Relaxed structures: CdCl2 on phosphorene

In the stack, the two sheets are strained by up to about 3% to share a cell.

The stack (Cd12Cl24P40), relaxed in r2SCAN+rVV10:
76
Lattice="11.3788 0 0 3.8699 13.3 0 0 0 22.4455" pbc="T T F"
P 5.34 0.238 7.003
P 11.03 0.238 7.008
P 5.104 2.42 7.007
P 10.792 2.421 7.004
P 1.561 2.896 7.002
P 7.251 2.895 7.006
P 7.021 5.08 7.005
P 12.709 5.081 6.997
P 3.477 5.558 6.992
P 9.168 5.558 7.005
P 3.237 7.742 6.99
P 8.928 7.741 7.003
P 5.385 8.219 6.987
P 11.074 8.219 7.004
P 5.152 10.405 6.992
P 10.843 10.404 7.003
P 7.3 10.879 6.993
P 12.989 10.881 7.007
P 7.062 13.062 7
P 12.752 13.063 7.006
P 2.5 0.236 9.082
P 8.184 0.236 9.088
P 2.257 2.423 9.083
P 7.947 2.421 9.09
P 4.406 2.899 9.087
P 10.097 2.898 9.087
P 4.17 5.087 9.071
P 9.866 5.085 9.086
P 6.318 5.562 9.082
P 12.017 5.56 9.076
P 6.075 7.745 9.064
P 11.776 7.744 9.082
P 2.547 8.217 9.069
P 8.224 8.217 9.079
P 7.991 10.402 9.071
P 13.692 10.402 9.085
P 4.463 10.875 9.073
P 10.141 10.875 9.083
P 4.22 13.059 9.087
P 9.905 13.059 9.084
Cl 2.211 1.281 12.541
Cl 6.007 1.284 12.532
Cl 9.797 1.279 12.532
Cl 4.129 4.601 12.545
Cl 7.922 4.604 12.531
Cl 11.71 4.599 12.539
Cl 6.046 7.931 12.547
Cl 9.838 7.93 12.533
Cl 13.625 7.928 12.546
Cl 4.162 11.259 12.545
Cl 7.961 11.261 12.54
Cl 11.753 11.257 12.532
Cd 0.307 0.172 13.996
Cd 4.107 0.171 13.994
Cd 7.896 0.17 13.99
Cd 2.224 3.494 13.996
Cd 6.023 3.493 13.992
Cd 9.809 3.493 13.992
Cd 4.142 6.819 13.998
Cd 7.938 6.817 13.993
Cd 11.723 6.819 13.995
Cd 6.059 10.147 13.997
Cd 9.852 10.144 13.992
Cd 13.639 10.147 13.997
Cl 4.155 9.035 15.45
Cl 6.071 12.36 15.45
Cl 4.117 2.384 15.45
Cl 7.911 2.384 15.452
Cl 11.703 2.384 15.451
Cl 2.24 5.71 15.45
Cl 6.033 5.71 15.45
Cl 9.826 5.71 15.452
Cl 7.949 9.035 15.451
Cl 11.741 9.036 15.452
Cl 9.865 12.36 15.451
Cl 13.657 12.36 15.452
